Relaxed structures from a DFT study of N at the coincidence interface of Ir(111) with N-terminated WC-type TaN(0001)

They can include metastable forms and reference structures, such as a clean host or a free molecule. Learned potentials proposed many of the starting structures, and made any amorphous part.

A periodic cell (Ir93N53Ta39), relaxed in r2SCAN with the first 42 atoms held:
185
Lattice="10.8748 0 0 -5.4374 9.4178 0 -0.4424 0.3898 22.8331" pbc="T T T"
Ta 2.518 2.429 19.241
Ta 5.437 3.144 19.211
Ta 8.373 3.817 19.227
Ta 0.431 4.548 19.25
Ta 3.359 5.335 19.235
Ta 6.307 6.026 19.199
Ta -1.634 6.714 19.235
Ta -3.7 8.926 19.242
Ta 7.546 0.942 19.285
Ta -0.363 1.655 19.287
Ta 1.271 7.481 19.29
Ta 4.24 8.224 19.278
Ta -0.823 9.672 19.267
N 5.052 4.891 20.339
N -2.933 5.482 20.339
N 4.171 2.059 20.404
N 7.041 2.669 20.366
N -0.926 3.288 20.415
N 2.119 4.188 20.413
N -0.013 6.172 20.416
N 3.01 7.044 20.401
N 6.004 7.678 20.366
N -2.02 8.349 20.378
N 9.274 0.473 20.512
N 1.413 1.151 20.454
N 0.789 9.212 20.477
Ir 5.238 0.463 22.201
Ir -0.283 5.341 22.249
Ir -0.427 0.524 22.306
Ir 2.227 0.54 22.324
Ir 7.886 0.484 22.339
Ir 3.841 2.701 22.312
Ir 6.597 2.845 22.31
Ir -1.568 2.986 22.341
Ir 2.414 5.045 22.276
Ir 5.122 5.132 22.324
Ir -3.023 5.276 22.327
Ir 3.671 7.456 22.255
Ir -4.503 7.576 22.338
Ir -1.763 7.695 22.265
Ir 1.035 7.58 22.386
Ir 1.052 2.857 22.463
Ir 6.936 4.041 1.649
Ir -1.245 8.753 1.641
Ir 0.119 1.694 1.718
Ir 2.861 1.651 1.708
Ir 5.603 1.656 1.654
Ir 8.315 1.705 1.673
Ir 1.486 4.049 1.699
Ir 4.221 3.993 1.662
Ir -1.227 4.089 1.678
Ir 2.842 6.349 1.656
Ir -2.61 6.416 1.661
Ir 0.107 6.414 1.676
Ir 5.534 6.365 1.654
Ir -3.999 8.734 1.686
Ir 1.502 8.747 1.675
Ir 4.201 8.726 1.678
Ir 1.49 0.9 3.911
Ir 4.22 0.887 3.874
Ir 6.927 0.893 3.879
Ir 9.632 0.894 3.889
Ir 2.857 3.231 3.876
Ir 5.57 3.238 3.876
Ir 0.124 3.268 3.893
Ir 8.276 3.254 3.87
Ir -1.241 5.621 3.889
Ir 1.5 5.597 3.888
Ir 4.201 5.587 3.878
Ir 6.915 5.602 3.874
Ir 5.549 7.947 3.894
Ir -2.584 7.965 3.883
Ir 0.138 7.967 3.905
Ir 2.847 7.954 3.877
Ir 0.126 0.114 6.087
Ir 2.857 0.113 6.104
Ir 5.58 0.105 6.123
Ir -1.238 2.453 6.089
Ir 1.488 2.468 6.119
Ir 4.211 2.463 6.115
Ir 6.92 2.47 6.12
Ir -2.61 4.836 6.09
Ir 0.134 4.823 6.104
Ir 2.837 4.819 6.114
Ir 5.553 4.814 6.098
Ir -3.954 7.178 6.086
Ir -1.229 7.181 6.109
Ir 1.488 7.166 6.108
Ir 4.202 7.167 6.097
Ir 2.845 9.518 6.105
Ir -1.284 4.063 8.183
Ir 0.088 1.681 8.3
Ir 2.852 1.701 8.329
Ir 8.232 1.658 8.343
Ir 1.47 4.05 8.335
Ir 4.191 4.001 8.339
Ir 6.875 4.036 8.31
Ir 0.146 6.401 8.324
Ir 5.576 6.354 8.318
Ir -2.558 6.456 8.328
Ir 4.217 8.715 8.297
Ir -3.937 8.773 8.293
Ir -1.183 8.773 8.329
Ir 5.585 1.671 8.355
Ir 2.839 6.335 8.355
Ir 1.502 8.665 8.366
N -1.517 4.208 10.132
Ir 5.631 7.936 10.448
Ir -2.528 8.119 10.441
Ir 9.583 0.824 10.467
Ir 1.424 0.93 10.458
Ir 4.216 1.067 10.505
Ir 2.712 3.309 10.528
Ir 4.382 5.415 10.512
Ir 7.024 5.683 10.546
Ir 2.981 7.786 10.477
Ir 6.831 0.594 10.558
Ir 7.81 3.098 10.583
Ir 0.071 3.195 10.554
Ir -1.039 6.021 10.604
N 4.254 1.918 12.306
N 7.102 2.647 12.333
N 2.16 4.056 12.306
N 5.013 4.812 12.306
N -2.961 5.549 12.347
N 0.015 6.284 12.281
N 2.909 7.08 12.321
N 0.885 9.202 12.303
N 9.284 0.517 12.417
N 1.306 1.153 12.43
N -0.687 3.292 12.407
N 5.845 7.784 12.419
N -2.126 8.395 12.374
Ta 7.547 0.969 13.505
Ta 2.574 2.408 13.484
Ta 5.456 3.141 13.494
Ta 8.4 3.851 13.482
Ta 0.462 4.61 13.463
Ta 3.356 5.336 13.452
Ta 6.261 6.018 13.484
Ta -1.644 6.718 13.49
Ta 1.249 7.496 13.462
Ta 4.177 8.208 13.529
Ta -3.729 8.91 13.546
Ta -0.811 9.638 13.46
Ta -0.376 1.68 13.564
N 9.214 0.475 15.015
N 1.29 1.199 15.012
N 4.207 1.922 14.965
N 7.133 2.645 14.971
N -0.814 3.367 14.995
N 2.122 4.108 14.953
N 5.036 4.834 14.957
N -2.899 5.523 14.964
N 0.025 6.261 14.964
N 2.94 7.003 14.974
N 5.872 7.715 14.998
N -2.063 8.432 14.984
N 0.846 9.168 14.969
Ta 7.549 0.952 16.392
Ta -0.391 1.679 16.409
Ta 2.535 2.41 16.373
Ta 5.457 3.13 16.355
Ta 8.39 3.845 16.366
Ta 0.442 4.576 16.365
Ta 3.362 5.31 16.356
Ta 6.296 6.026 16.357
Ta -1.644 6.746 16.365
Ta 1.274 7.478 16.375
Ta 4.201 8.201 16.393
Ta -3.734 8.924 16.388
Ta -0.812 9.65 16.371
N 5.029 4.829 17.736
N -2.899 5.535 17.74
N 9.232 0.467 17.816
N 1.292 1.2 17.783
N 4.203 1.928 17.765
N 7.129 2.626 17.762
N -0.813 3.359 17.775
N 2.103 4.106 17.759
N 0.029 6.265 17.777
N 2.935 7.001 17.779
N 5.885 7.721 17.764
N -2.048 8.446 17.765
N 0.857 9.166 17.807

A periodic cell (Ir93N53Ta39), relaxed in r2SCAN with the first 42 atoms held:
185
Lattice="10.8748 0 0 -5.4374 9.4178 0 -0.4424 0.3898 22.8331" pbc="T T T"
Ta 2.518 2.429 19.241
Ta 5.437 3.144 19.211
Ta 8.373 3.817 19.227
Ta 0.431 4.548 19.25
Ta 3.359 5.335 19.235
Ta 6.307 6.026 19.199
Ta -1.634 6.714 19.235
Ta -3.7 8.926 19.242
Ta 7.546 0.942 19.285
Ta -0.363 1.655 19.287
Ta 1.271 7.481 19.29
Ta 4.24 8.224 19.278
Ta -0.823 9.672 19.267
N 5.052 4.891 20.339
N -2.933 5.482 20.339
N 4.171 2.059 20.404
N 7.041 2.669 20.366
N -0.926 3.288 20.415
N 2.119 4.188 20.413
N -0.013 6.172 20.416
N 3.01 7.044 20.401
N 6.004 7.678 20.366
N -2.02 8.349 20.378
N 9.274 0.473 20.512
N 1.413 1.151 20.454
N 0.789 9.212 20.477
Ir 5.238 0.463 22.201
Ir -0.283 5.341 22.249
Ir -0.427 0.524 22.306
Ir 2.227 0.54 22.324
Ir 7.886 0.484 22.339
Ir 3.841 2.701 22.312
Ir 6.597 2.845 22.31
Ir -1.568 2.986 22.341
Ir 2.414 5.045 22.276
Ir 5.122 5.132 22.324
Ir -3.023 5.276 22.327
Ir 3.671 7.456 22.255
Ir -4.503 7.576 22.338
Ir -1.763 7.695 22.265
Ir 1.035 7.58 22.386
Ir 1.052 2.857 22.463
Ir 6.933 4.039 1.65
Ir -1.251 8.752 1.636
Ir 2.855 1.647 1.7
Ir 0.115 1.689 1.711
Ir 5.599 1.655 1.653
Ir 8.31 1.706 1.676
Ir 1.48 4.049 1.693
Ir 4.217 3.99 1.66
Ir -1.231 4.088 1.677
Ir 2.837 6.349 1.659
Ir -2.614 6.412 1.659
Ir 0.101 6.413 1.672
Ir 5.532 6.363 1.662
Ir -4.001 8.731 1.683
Ir 1.5 8.748 1.674
Ir 4.198 8.728 1.676
Ir 1.473 0.893 3.917
Ir 4.206 0.885 3.866
Ir 6.921 0.893 3.873
Ir 9.627 0.904 3.906
Ir 2.847 3.22 3.865
Ir 5.564 3.235 3.874
Ir 0.111 3.254 3.88
Ir 8.27 3.256 3.877
Ir -1.252 5.617 3.897
Ir 1.487 5.585 3.887
Ir 4.199 5.578 3.874
Ir 6.909 5.601 3.874
Ir 5.547 7.944 3.898
Ir -2.602 7.964 3.869
Ir 0.127 7.964 3.89
Ir 2.848 7.951 3.866
Ir 2.837 0.107 6.1
Ir 5.555 0.111 6.09
Ir -1.25 2.472 6.115
Ir 1.467 2.461 6.111
Ir 4.199 2.457 6.111
Ir 6.914 2.47 6.115
Ir -2.606 4.828 6.115
Ir 0.114 4.825 6.099
Ir 2.83 4.789 6.085
Ir 5.563 4.799 6.112
Ir -3.944 7.168 6.106
Ir -1.234 7.177 6.102
Ir 1.491 7.169 6.066
Ir 4.211 7.152 6.079
Ir -5.328 9.517 6.109
Ir 2.834 9.521 6.094
Ir 2.907 6.315 8.219
Ir 0.068 1.685 8.321
Ir 2.827 1.702 8.335
Ir 5.571 1.677 8.344
Ir 8.242 1.66 8.341
Ir 1.427 4.02 8.327
Ir 4.18 3.988 8.337
Ir 6.905 4.032 8.338
Ir -1.275 4.059 8.309
Ir 5.597 6.349 8.34
Ir -2.533 6.437 8.345
Ir 0.231 6.428 8.29
Ir 4.192 8.689 8.304
Ir -3.957 8.761 8.314
Ir -1.212 8.792 8.302
Ir 1.495 8.752 8.268
N 0.846 6.752 10.089
Ir 2.635 7.58 10.415
Ir -2.515 8.102 10.436
Ir 9.552 0.791 10.47
Ir 1.399 0.931 10.466
Ir 4.19 1.102 10.504
Ir 7.965 3.089 10.537
Ir -0.153 3.294 10.481
Ir 2.621 3.339 10.524
Ir 4.384 5.399 10.511
Ir 7.103 5.638 10.521
Ir 5.548 7.91 10.462
Ir 6.853 0.613 10.551
Ir -0.811 6.115 10.694
N 4.248 1.926 12.3
N 7.142 2.686 12.293
N 2.131 4.067 12.318
N 5.016 4.818 12.293
N -2.902 5.532 12.322
N 0.892 9.201 12.306
N 9.288 0.503 12.414
N 1.28 1.165 12.421
N -0.716 3.334 12.382
N 0.025 6.279 12.443
N 2.892 7.097 12.361
N 5.844 7.783 12.412
N -2.12 8.412 12.378
Ta 4.638 0.232 13.459
Ta 7.549 0.982 13.486
Ta -0.38 1.694 13.548
Ta 2.575 2.407 13.481
Ta 5.475 3.143 13.471
Ta 8.412 3.848 13.482
Ta 0.474 4.584 13.512
Ta 3.363 5.329 13.452
Ta 6.285 6.022 13.462
Ta -1.652 6.734 13.513
Ta 1.257 7.498 13.529
Ta 4.178 8.199 13.523
Ta -3.719 8.916 13.535
N 5.047 4.834 14.945
N 9.22 0.477 15.008
N 1.295 1.203 15.004
N 4.214 1.926 14.959
N 7.14 2.645 14.962
N -0.803 3.363 14.996
N 2.133 4.106 14.966
N -2.894 5.53 14.961
N 0.033 6.263 15.011
N 2.951 7.003 14.987
N 5.886 7.711 14.99
N -2.059 8.438 14.988
N 0.853 9.183 14.975
Ta 5.463 3.132 16.348
Ta 7.555 0.956 16.388
Ta -0.387 1.678 16.404
Ta 2.541 2.411 16.372
Ta 8.394 3.846 16.364
Ta 0.446 4.577 16.381
Ta 3.371 5.31 16.358
Ta 6.301 6.026 16.351
Ta -1.64 6.75 16.377
Ta 1.28 7.481 16.394
Ta 4.209 8.203 16.391
Ta -3.731 8.927 16.384
Ta -0.808 9.656 16.372
N 5.034 4.829 17.733
N -2.9 5.535 17.74
N 9.236 0.468 17.814
N 1.293 1.201 17.782
N 4.207 1.931 17.764
N 7.131 2.628 17.759
N -0.813 3.356 17.777
N 2.109 4.106 17.762
N 0.031 6.266 17.787
N 2.943 7.003 17.783
N 5.889 7.721 17.762
N -2.047 8.451 17.767
N 0.861 9.172 17.809

A periodic cell (Ir93N53Ta39), relaxed in r2SCAN with the first 42 atoms held:
185
Lattice="10.8748 0 0 -5.4374 9.4178 0 -0.4424 0.3898 22.8331" pbc="T T T"
Ta 2.518 2.429 19.241
Ta 5.437 3.144 19.211
Ta 8.373 3.817 19.227
Ta 0.431 4.548 19.25
Ta 3.359 5.335 19.235
Ta 6.307 6.026 19.199
Ta -1.634 6.714 19.235
Ta -3.7 8.926 19.242
Ta 7.546 0.942 19.285
Ta -0.363 1.655 19.287
Ta 1.271 7.481 19.29
Ta 4.24 8.224 19.278
Ta -0.823 9.672 19.267
N 5.052 4.891 20.339
N -2.933 5.482 20.339
N 4.171 2.059 20.404
N 7.041 2.669 20.366
N -0.926 3.288 20.415
N 2.119 4.188 20.413
N -0.013 6.172 20.416
N 3.01 7.044 20.401
N 6.004 7.678 20.366
N -2.02 8.349 20.378
N 9.274 0.473 20.512
N 1.413 1.151 20.454
N 0.789 9.212 20.477
Ir 5.238 0.463 22.201
Ir -0.283 5.341 22.249
Ir -0.427 0.524 22.306
Ir 2.227 0.54 22.324
Ir 7.886 0.484 22.339
Ir 3.841 2.701 22.312
Ir 6.597 2.845 22.31
Ir -1.568 2.986 22.341
Ir 2.414 5.045 22.276
Ir 5.122 5.132 22.324
Ir -3.023 5.276 22.327
Ir 3.671 7.456 22.255
Ir -4.503 7.576 22.338
Ir -1.763 7.695 22.265
Ir 1.035 7.58 22.386
Ir 1.052 2.857 22.463
Ir 6.936 4.032 1.648
Ir -1.248 8.744 1.64
Ir 2.857 1.644 1.699
Ir 5.6 1.648 1.651
Ir 0.119 1.68 1.704
Ir 8.311 1.696 1.67
Ir 1.485 4.041 1.687
Ir 4.218 3.984 1.66
Ir -1.23 4.082 1.676
Ir 2.836 6.34 1.663
Ir -2.61 6.406 1.658
Ir 0.104 6.404 1.672
Ir 5.535 6.355 1.66
Ir -4.002 8.725 1.681
Ir 1.501 8.74 1.676
Ir 4.197 8.717 1.677
Ir 1.485 0.882 3.904
Ir 4.218 0.874 3.862
Ir 6.93 0.881 3.873
Ir 9.64 0.892 3.883
Ir 0.118 3.237 3.873
Ir 2.853 3.214 3.873
Ir 5.568 3.225 3.872
Ir 8.275 3.241 3.872
Ir -1.248 5.6 3.892
Ir 1.49 5.577 3.89
Ir 4.198 5.566 3.875
Ir 6.91 5.585 3.872
Ir -2.59 7.947 3.874
Ir 2.846 7.935 3.879
Ir 5.552 7.925 3.897
Ir 0.134 7.952 3.886
Ir -1.252 2.434 6.102
Ir 1.468 2.442 6.11
Ir 4.2 2.443 6.105
Ir 6.917 2.447 6.112
Ir -2.601 4.801 6.109
Ir 0.11 4.783 6.077
Ir 2.825 4.78 6.107
Ir 5.561 4.783 6.106
Ir -1.235 7.149 6.092
Ir 1.487 7.13 6.095
Ir 4.205 7.129 6.092
Ir -3.943 7.152 6.094
Ir -5.311 9.502 6.075
Ir -2.587 9.514 6.084
Ir 0.127 9.512 6.095
Ir 2.851 9.494 6.098
Ir 1.475 8.678 8.21
Ir 0.067 1.634 8.299
Ir 8.237 1.646 8.328
Ir 2.837 1.68 8.316
Ir 5.56 1.669 8.343
Ir -1.286 4.026 8.337
Ir 1.404 4.02 8.349
Ir 4.176 3.973 8.32
Ir 6.901 4.013 8.333
Ir 0.119 6.319 8.251
Ir 2.86 6.29 8.32
Ir 5.592 6.325 8.319
Ir -2.558 6.389 8.32
Ir -3.931 8.738 8.289
Ir -1.2 8.741 8.309
Ir 4.222 8.667 8.292
N 1.337 8.384 10.159
Ir 5.697 7.906 10.44
Ir -2.489 8.095 10.448
Ir 9.564 0.741 10.457
Ir 1.429 0.927 10.454
Ir 4.182 1.134 10.509
Ir -0.111 3.167 10.461
Ir 8.086 3.191 10.496
Ir 2.638 3.334 10.527
Ir 4.454 5.335 10.505
Ir 7.129 5.651 10.507
Ir 3.111 7.597 10.524
Ir -0.102 7.169 10.561
Ir 6.824 0.808 10.763
N 7.117 2.666 12.233
N 4.245 1.938 12.32
N -0.708 3.383 12.333
N 2.151 4.099 12.302
N 5.029 4.812 12.309
N -2.913 5.584 12.308
N 0.07 6.331 12.313
N 9.304 0.526 12.42
N 1.297 1.178 12.42
N 2.886 7.072 12.395
N 5.844 7.781 12.418
N -2.139 8.418 12.395
N 0.866 9.286 12.431
Ta 8.416 3.87 13.443
Ta 4.606 0.254 13.515
Ta 7.576 1.009 13.526
Ta -0.37 1.731 13.54
Ta 2.562 2.435 13.482
Ta 5.482 3.152 13.476
Ta 0.472 4.635 13.458
Ta 3.368 5.349 13.461
Ta 6.288 6.029 13.464
Ta -1.632 6.75 13.496
Ta 4.188 8.23 13.541
Ta -3.735 8.94 13.543
Ta 1.254 7.533 13.562
N -2.893 5.544 14.945
N 9.225 0.498 15.017
N 1.289 1.224 15.007
N 4.209 1.944 14.969
N 7.148 2.665 14.956
N -0.805 3.388 14.973
N 2.124 4.128 14.957
N 5.052 4.843 14.954
N 0.028 6.286 14.98
N 2.947 7.021 15.002
N 5.877 7.733 14.997
N -2.067 8.459 14.998
N 0.85 9.198 15.023
Ta 7.556 0.97 16.403
Ta -0.387 1.696 16.401
Ta 2.536 2.428 16.373
Ta 5.463 3.146 16.351
Ta 8.396 3.862 16.353
Ta 0.444 4.592 16.363
Ta 3.369 5.323 16.36
Ta 6.301 6.038 16.351
Ta -1.643 6.762 16.366
Ta 1.278 7.494 16.403
Ta 4.208 8.216 16.399
Ta -3.734 8.941 16.389
Ta -0.812 9.668 16.39
N 5.035 4.837 17.735
N -2.898 5.543 17.736
N 9.238 0.477 17.818
N 1.291 1.21 17.782
N 4.204 1.942 17.768
N 7.132 2.642 17.76
N -0.813 3.369 17.77
N 2.104 4.116 17.759
N 0.027 6.271 17.783
N 2.943 7.009 17.788
N 5.889 7.727 17.765
N -2.05 8.453 17.77
N 0.86 9.178 17.819

A periodic cell (Ir93N52Ta39), relaxed in r2SCAN with the first 42 atoms held:
184
Lattice="10.8748 0 0 -5.4374 9.4178 0 -0.4424 0.3898 22.8331" pbc="T T T"
Ta 2.518 2.429 19.241
Ta 5.437 3.144 19.211
Ta 8.373 3.817 19.227
Ta 0.431 4.548 19.25
Ta 3.359 5.335 19.235
Ta 6.307 6.026 19.199
Ta -1.634 6.714 19.235
Ta -3.7 8.926 19.242
Ta 7.546 0.942 19.285
Ta -0.363 1.655 19.287
Ta 1.271 7.481 19.29
Ta 4.24 8.224 19.278
Ta -0.823 9.672 19.267
N 5.052 4.891 20.339
N -2.933 5.482 20.339
N 4.171 2.059 20.404
N 7.041 2.669 20.366
N -0.926 3.288 20.415
N 2.119 4.188 20.413
N -0.013 6.172 20.416
N 3.01 7.044 20.401
N 6.004 7.678 20.366
N -2.02 8.349 20.378
N 9.274 0.473 20.512
N 1.413 1.151 20.454
N 0.789 9.212 20.477
Ir 5.238 0.463 22.201
Ir -0.283 5.341 22.249
Ir -0.427 0.524 22.306
Ir 2.227 0.54 22.324
Ir 7.886 0.484 22.339
Ir 3.841 2.701 22.312
Ir 6.597 2.845 22.31
Ir -1.568 2.986 22.341
Ir 2.414 5.045 22.276
Ir 5.122 5.132 22.324
Ir -3.023 5.276 22.327
Ir 3.671 7.456 22.255
Ir -4.503 7.576 22.338
Ir -1.763 7.695 22.265
Ir 1.035 7.58 22.386
Ir 1.052 2.857 22.463
Ir -1.25 8.734 1.65
Ir 2.859 1.631 1.708
Ir 5.599 1.64 1.657
Ir 0.114 1.669 1.717
Ir 8.308 1.689 1.679
Ir 1.482 4.032 1.699
Ir 4.217 3.976 1.665
Ir 6.934 4.025 1.654
Ir -1.233 4.075 1.685
Ir 2.833 6.331 1.666
Ir 5.534 6.348 1.667
Ir -2.611 6.397 1.667
Ir 0.103 6.395 1.679
Ir -4.003 8.714 1.69
Ir 1.499 8.73 1.685
Ir 4.195 8.707 1.685
Ir 1.484 0.867 3.913
Ir 4.213 0.857 3.881
Ir 6.921 0.863 3.889
Ir 9.633 0.873 3.907
Ir 0.115 3.224 3.882
Ir 2.849 3.199 3.881
Ir 5.564 3.209 3.882
Ir 8.271 3.226 3.885
Ir -1.251 5.586 3.911
Ir 1.484 5.557 3.906
Ir 4.193 5.552 3.886
Ir 6.909 5.572 3.883
Ir -2.589 7.933 3.897
Ir 0.129 7.934 3.905
Ir 2.836 7.917 3.893
Ir 5.55 7.911 3.909
Ir -1.25 2.414 6.113
Ir 1.468 2.42 6.123
Ir 4.199 2.42 6.123
Ir 6.912 2.426 6.125
Ir -2.605 4.777 6.127
Ir 0.107 4.77 6.11
Ir 2.822 4.763 6.126
Ir 5.556 4.764 6.117
Ir -3.948 7.125 6.115
Ir -1.235 7.123 6.129
Ir 1.474 7.117 6.117
Ir 4.195 7.111 6.098
Ir -5.311 9.471 6.101
Ir -2.581 9.481 6.124
Ir 0.131 9.483 6.129
Ir 2.837 9.469 6.113
Ir 0.071 1.613 8.303
Ir 8.227 1.61 8.329
Ir 2.837 1.654 8.332
Ir 4.177 3.953 8.347
Ir 6.897 3.995 8.348
Ir 0.108 6.301 8.333
Ir 2.842 6.263 8.332
Ir 5.572 6.304 8.332
Ir 4.207 8.645 8.304
Ir -3.928 8.704 8.316
Ir 5.563 1.638 8.351
Ir -1.288 4 8.352
Ir 1.4 3.995 8.367
Ir -2.567 6.357 8.368
Ir 1.499 8.612 8.353
Ir -1.168 8.696 8.377
Ir 9.562 0.748 10.464
Ir 1.422 0.893 10.46
Ir 4.197 1.097 10.519
Ir -0.115 3.131 10.474
Ir 8.001 3.081 10.524
Ir 2.645 3.303 10.534
Ir 4.355 5.396 10.507
Ir 7.062 5.621 10.523
Ir 0.259 7.509 10.541
Ir 2.918 7.724 10.453
Ir 5.627 7.882 10.454
Ir -2.494 8.046 10.485
Ir 6.844 0.61 10.565
N 0.041 6.384 12.226
N 4.254 1.961 12.307
N 7.15 2.726 12.294
N -0.707 3.408 12.329
N 2.154 4.117 12.281
N 5.035 4.848 12.291
N -2.927 5.605 12.299
N 0.88 9.273 12.342
N 9.306 0.539 12.423
N 1.295 1.189 12.419
N 2.96 7.134 12.357
N 5.851 7.802 12.418
N -2.15 8.456 12.383
Ta 8.425 3.902 13.447
Ta 0.479 4.676 13.418
Ta 3.372 5.366 13.443
Ta -1.625 6.774 13.449
Ta 4.618 0.274 13.491
Ta 7.565 1.037 13.493
Ta -0.371 1.755 13.535
Ta 2.567 2.457 13.475
Ta 5.476 3.176 13.47
Ta 6.29 6.053 13.467
Ta 1.263 7.546 13.471
Ta 4.198 8.255 13.545
Ta -3.731 8.963 13.553
N 2.127 4.149 14.939
N 5.047 4.858 14.946
N -2.888 5.562 14.941
N 0.032 6.31 14.942
N 9.224 0.517 15.009
N 1.29 1.243 15.004
N 4.21 1.96 14.961
N 7.146 2.674 14.957
N -0.802 3.409 14.968
N 2.946 7.039 14.979
N 5.88 7.745 14.998
N -2.059 8.477 14.986
N 0.852 9.208 14.977
Ta 5.463 3.155 16.347
Ta 0.447 4.607 16.348
Ta 6.303 6.049 16.349
Ta -1.64 6.776 16.35
Ta 7.556 0.98 16.388
Ta -0.386 1.71 16.397
Ta 2.537 2.44 16.369
Ta 8.397 3.874 16.351
Ta 3.368 5.336 16.351
Ta 1.279 7.505 16.377
Ta 4.207 8.227 16.395
Ta -3.731 8.952 16.388
Ta -0.809 9.678 16.376
N 5.034 4.845 17.732
N -2.895 5.553 17.732
N 9.237 0.484 17.814
N 1.292 1.218 17.78
N 4.204 1.947 17.764
N 7.133 2.647 17.756
N -0.811 3.38 17.766
N 2.103 4.125 17.754
N 0.029 6.28 17.771
N 2.94 7.016 17.78
N 5.889 7.734 17.764
N -2.046 8.46 17.764
N 0.862 9.182 17.808

A periodic cell (Ir93N53Ta39), relaxed in r2SCAN with the first 42 atoms held:
185
Lattice="10.8748 0 0 -5.4374 9.4178 0 -0.4424 0.3898 22.8331" pbc="T T T"
Ta 2.518 2.429 19.241
Ta 5.437 3.144 19.211
Ta 8.373 3.817 19.227
Ta 0.431 4.548 19.25
Ta 3.359 5.335 19.235
Ta 6.307 6.026 19.199
Ta -1.634 6.714 19.235
Ta -3.7 8.926 19.242
Ta 7.546 0.942 19.285
Ta -0.363 1.655 19.287
Ta 1.271 7.481 19.29
Ta 4.24 8.224 19.278
Ta -0.823 9.672 19.267
N 5.052 4.891 20.339
N -2.933 5.482 20.339
N 4.171 2.059 20.404
N 7.041 2.669 20.366
N -0.926 3.288 20.415
N 2.119 4.188 20.413
N -0.013 6.172 20.416
N 3.01 7.044 20.401
N 6.004 7.678 20.366
N -2.02 8.349 20.378
N 9.274 0.473 20.512
N 1.413 1.151 20.454
N 0.789 9.212 20.477
Ir 5.238 0.463 22.201
Ir -0.283 5.341 22.249
Ir -0.427 0.524 22.306
Ir 2.227 0.54 22.324
Ir 7.886 0.484 22.339
Ir 3.841 2.701 22.312
Ir 6.597 2.845 22.31
Ir -1.568 2.986 22.341
Ir 2.414 5.045 22.276
Ir 5.122 5.132 22.324
Ir -3.023 5.276 22.327
Ir 3.671 7.456 22.255
Ir -4.503 7.576 22.338
Ir -1.763 7.695 22.265
Ir 1.035 7.58 22.386
Ir 1.052 2.857 22.463
Ir -1.246 8.753 1.645
Ir 0.116 1.697 1.718
Ir 2.86 1.654 1.704
Ir 5.599 1.657 1.656
Ir 8.312 1.709 1.676
Ir 1.485 4.049 1.702
Ir 4.22 3.993 1.664
Ir 6.935 4.04 1.65
Ir -1.229 4.09 1.683
Ir 2.836 6.349 1.664
Ir -2.612 6.415 1.663
Ir 0.104 6.413 1.679
Ir 5.535 6.364 1.662
Ir -4 8.736 1.687
Ir 4.197 8.731 1.684
Ir 1.498 8.751 1.676
Ir 1.486 0.903 3.911
Ir 4.218 0.892 3.879
Ir 6.927 0.895 3.879
Ir 9.634 0.906 3.899
Ir 2.856 3.236 3.886
Ir 5.57 3.241 3.881
Ir 0.117 3.269 3.901
Ir 8.275 3.258 3.883
Ir -1.248 5.62 3.901
Ir 1.49 5.593 3.9
Ir 4.201 5.588 3.88
Ir 6.911 5.604 3.881
Ir -2.59 7.966 3.883
Ir 0.132 7.97 3.904
Ir 2.848 7.956 3.877
Ir 5.551 7.95 3.89
Ir 0.131 0.117 6.088
Ir 2.85 0.117 6.092
Ir 5.575 0.106 6.126
Ir -1.247 2.475 6.119
Ir 1.475 2.47 6.117
Ir 4.206 2.464 6.116
Ir 6.921 2.472 6.12
Ir -2.606 4.824 6.117
Ir 0.119 4.827 6.121
Ir 2.833 4.817 6.117
Ir 5.562 4.805 6.113
Ir -3.948 7.175 6.1
Ir -1.234 7.179 6.114
Ir 1.485 7.171 6.083
Ir 4.208 7.172 6.093
Ir 2.846 9.52 6.108
Ir 0.072 1.694 8.316
Ir 2.839 1.709 8.332
Ir 8.23 1.655 8.345
Ir 1.423 4.01 8.348
Ir 6.891 4.027 8.336
Ir 2.893 6.293 8.316
Ir -2.562 6.439 8.343
Ir 5.565 6.351 8.324
Ir 1.469 8.749 8.35
Ir 4.255 8.73 8.284
Ir -3.934 8.767 8.299
Ir -1.226 8.801 8.319
Ir 5.564 1.69 8.363
Ir 4.187 3.989 8.362
Ir -1.301 4.076 8.367
Ir 0.081 6.364 8.372
N 1.5 7.116 9.498
Ir -2.505 8.1 10.443
Ir 9.59 0.802 10.477
Ir 1.427 0.946 10.463
Ir 4.201 1.084 10.511
Ir 8.03 3.139 10.538
Ir -0.087 3.251 10.495
Ir 2.648 3.32 10.532
Ir 4.408 5.403 10.528
Ir 7.073 5.65 10.533
Ir 3.02 7.817 10.528
Ir 5.648 7.937 10.457
Ir 6.88 0.723 10.585
Ir -1.141 5.818 10.582
N -0.012 6.25 12.246
N 4.249 1.925 12.305
N 7.143 2.683 12.291
N 2.144 4.065 12.306
N 5.024 4.803 12.309
N -2.939 5.533 12.337
N 0.89 9.214 12.285
N 9.297 0.534 12.431
N 1.296 1.155 12.426
N -0.702 3.298 12.381
N 2.911 7.081 12.359
N 5.867 7.791 12.425
N -2.126 8.401 12.369
Ta 1.227 7.481 13.447
Ta 7.547 0.973 13.488
Ta 2.577 2.407 13.481
Ta 5.478 3.134 13.476
Ta 8.415 3.839 13.485
Ta 0.463 4.604 13.455
Ta 3.362 5.327 13.455
Ta 6.269 6.014 13.478
Ta -1.639 6.715 13.468
Ta 4.178 8.198 13.523
Ta -0.804 9.641 13.453
Ta -0.372 1.687 13.568
Ta -3.721 8.916 13.551
N 9.215 0.471 15.013
N 1.296 1.198 15.01
N 4.212 1.922 14.96
N 7.14 2.64 14.961
N -0.807 3.363 14.992
N 2.127 4.108 14.952
N 5.045 4.83 14.953
N -2.896 5.521 14.958
N 0.023 6.261 14.954
N 2.943 6.998 14.978
N 5.874 7.71 14.995
N -2.057 8.432 14.98
N 0.848 9.167 14.957
Ta 5.461 3.128 16.35
Ta 7.551 0.95 16.387
Ta -0.388 1.677 16.408
Ta 2.539 2.41 16.371
Ta 8.394 3.844 16.364
Ta 0.444 4.576 16.362
Ta 3.365 5.308 16.356
Ta 6.299 6.024 16.354
Ta -1.642 6.746 16.359
Ta 1.276 7.477 16.369
Ta 4.202 8.199 16.392
Ta -3.73 8.923 16.387
Ta -0.809 9.649 16.367
N 5.032 4.827 17.734
N -2.897 5.535 17.739
N 9.233 0.466 17.815
N 1.294 1.199 17.783
N 4.205 1.927 17.763
N 7.13 2.625 17.76
N -0.811 3.358 17.774
N 2.104 4.106 17.758
N 0.03 6.265 17.774
N 2.935 7.001 17.778
N 5.887 7.72 17.763
N -2.046 8.445 17.764
N 0.859 9.165 17.804
